Relaxed crystal structures

Ba11W4O23 (P1), relaxed in r2SCAN:
{"group": "P1", "cell": {"a": 12.037, "b": 12.253, "c": 12.359, "alpha": 60.48, "beta": 60.45, "gamma": 60.98}, "sites": [["Ba", "1a", 0, 0, 0], ["Ba", "1a", 0.0097, 0.9262, 0.5585], ["Ba", "1a", 0.0139, 0.5412, 0.5652], ["Ba", "1a", 0.0753, 0.1545, 0.1951], ["Ba", "1a", 0.0914, 0.5957, 0.1914], ["Ba", "1a", 0.0986, 0.1622, 0.6096], ["Ba", "1a", 0.2273, 0.767, 0.7845], ["Ba", "1a", 0.2274, 0.7868, 0.2522], ["Ba", "1a", 0.222, 0.2249, 0.8208], ["Ba", "1a", 0.3398, 0.1974, 0.2483], ["Ba", "1a", 0.3875, 0.5225, 0.5822], ["Ba", "1a", 0.4942, 0.5147, 1.0007], ["Ba", "1a", 0.4862, 0.9486, 0.56], ["Ba", "1a", 0.4986, 0.9649, 0.0317], ["Ba", "1a", 0.6213, 0.1531, 0.6222], ["Ba", "1a", 0.6511, 0.5637, 0.2038], ["Ba", "1a", 0.7243, 0.2137, 0.2356], ["Ba", "1a", 0.6627, 0.5703, 0.6161], ["Ba", "1a", 0.7144, 0.2157, 0.8433], ["Ba", "1a", 0.7175, 0.7442, 0.8085], ["Ba", "1a", 0.7251, 0.8121, 0.2447], ["Ba", "1a", 1.0028, 0.5286, 0.9675], ["W", "1a", 0.3587, 0.3679, 0.9142], ["W", "1a", 0.3589, 0.8706, 0.9078], ["W", "1a", 0.3692, 0.3677, 0.4036], ["W", "1a", 0.3665, 0.8574, 0.4085], ["W", "1a", 0.8528, 0.8765, 0.4058], ["W", "1a", 0.8627, 0.873, 0.8999], ["W", "1a", 0.8629, 0.3729, 0.9006], ["W", "1a", 0.8802, 0.3684, 0.4011], ["O", "1a", 0.2579, 0.5222, 0.3254], ["O", "1a", 0.2476, -0.0175, 0.019], ["O", "1a", 0.252, 0.5292, 0.8163], ["O", "1a", 0.3311, 0.2119, 0.4754], ["O", "1a", 0.2891, 0.4368, 0.0548], ["O", "1a", 0.2384, -0.0469, 0.5306], ["O", "1a", 0.2367, 0.7673, 1.0141], ["O", "1a", 0.246, 0.7604, 0.4717], ["O", "1a", 0.2512, -0.0133, 0.792], ["O", "1a", 0.2099, 0.3019, -0.0021], ["O", "1a", 0.0061, 0.4474, 0.8113], ["O", "1a", 0.2894, -0.0148, 0.2705], ["O", "1a", 0.5174, 0.3743, 0.407], ["O", "1a", 0.2663, 0.3947, 0.5694], ["O", "1a", 0.4454, 0.7278, 0.5459], ["O", "1a", 0.4646, 0.7543, 0.0252], ["O", "1a", 0.5032, 0.4424, 0.8238], ["O", "1a", 0.4783, -0.023, 0.8019], ["O", "1a", 0.4289, 0.2934, 0.7761], ["O", "1a", 0.467, 0.2064, 0.0071], ["O", "1a", 0.4718, 0.3312, 0.2434], ["O", "1a", 0.469, 0.7585, 0.7989], ["O", "1a", 0.4834, -0.0421, 0.3414], ["O", "1a", 0.4999, 0.7565, 0.2917], ["O", "1a", 0.8314, 0.3139, 0.3157], ["O", "1a", 0.7037, 0.0171, 0.473], ["O", "1a", 0.7292, 0.7828, 0.4745], ["O", "1a", 0.737, 0.3424, 0.5541], ["O", "1a", 0.7449, -0.0191, 0.0098], ["O", "1a", 0.7509, 0.7591, 0.007], ["O", "1a", 0.7551, -0.018, 0.7828], ["O", "1a", 0.7188, 0.3004, 0.9931], ["O", "1a", 0.7648, 0.4861, 1.0091], ["O", "1a", 0.775, 0.5141, 0.7737], ["O", "1a", 0.857, 0.5337, 0.2698], ["O", "1a", 0.8173, 0.9712, 0.2416], ["O", "1a", 0.8933, 0.7836, 0.5676], ["O", "1a", 0.9412, 0.4307, 0.4702], ["O", "1a", 0.9737, 0.7696, 0.0119], ["O", "1a", 0.9718, -0.0103, 0.7909], ["O", "1a", 0.9795, 0.7614, 0.7939], ["O", "1a", 0.9813, 0.9642, 0.3402], ["O", "1a", 0.9966, 0.7407, 0.3335], ["O", "1a", 0.954, 0.2344, 1.0261], ["O", "1a", 1.0413, 0.2308, 0.387], ["O", "1a", 0.9569, 0.26, 0.7953]]}

Ba7In2Se6F8 (C2/m), relaxed in r2SCAN:
{"group": "C2/m", "cell": {"a": 24.162, "b": 4.412, "c": 10.941, "beta": 106.85}, "sites": [["Ba", "2a", 0, 0, 0], ["Ba", "4i", 0.1721, 0, 0.24], ["Ba", "4i", 0.3654, 0, 0.0988], ["Ba", "4i", 0.4578, 0, 0.6457], ["In", "4i", 0.1716, 0, 0.624], ["Se", "4i", 0.0674, 0, 0.6336], ["Se", "4i", 0.2383, 0, 0.8496], ["Se", "4i", 0.3113, 0, 0.4994], ["F", "4i", 0.064, 0, 0.2604], ["F", "4i", 0.113, 0, 0.9968], ["F", "4i", 0.3835, 0, 0.836], ["F", "4i", 0.4766, 0, 0.1203]]}

Ba2CdBr6 (P21/c), relaxed in r2SCAN:
{"group": "P2_1/c", "cell": {"a": 7.081, "b": 8.462, "c": 12.258, "beta": 123.84}, "sites": [["Ba", "4e", 0.2863, 0.1103, 0.7435], ["Cd", "2a", 0, 0, 0], ["Br", "4e", 0.1533, 0.0245, 0.2577], ["Br", "4e", 0.2119, 0.6974, 0.053], ["Br", "4e", 0.3827, 0.1663, 0.0526]]}

NaBaAlH6 (P21/c), relaxed in r2SCAN:
{"group": "P2_1/c", "cell": {"a": 5.152, "b": 10.292, "c": 8.804, "beta": 90.26}, "sites": [["Na", "4e", 0.2554, 0.0501, 0.8689], ["Ba", "4e", 0.1886, 0.8284, 0.4646], ["Al", "4e", 0.2299, 0.1005, 0.2434], ["H", "4e", 0.34, 0.0914, 0.4322], ["H", "4e", 0.0653, 0.1105, 0.073], ["H", "4e", -0.0414, 0.0195, 0.3242], ["H", "4e", 0.5154, 0.1607, 0.1743], ["H", "4e", 0.3335, 0.9397, 0.2005], ["H", "4e", 0.0858, 0.2508, 0.2872]]}
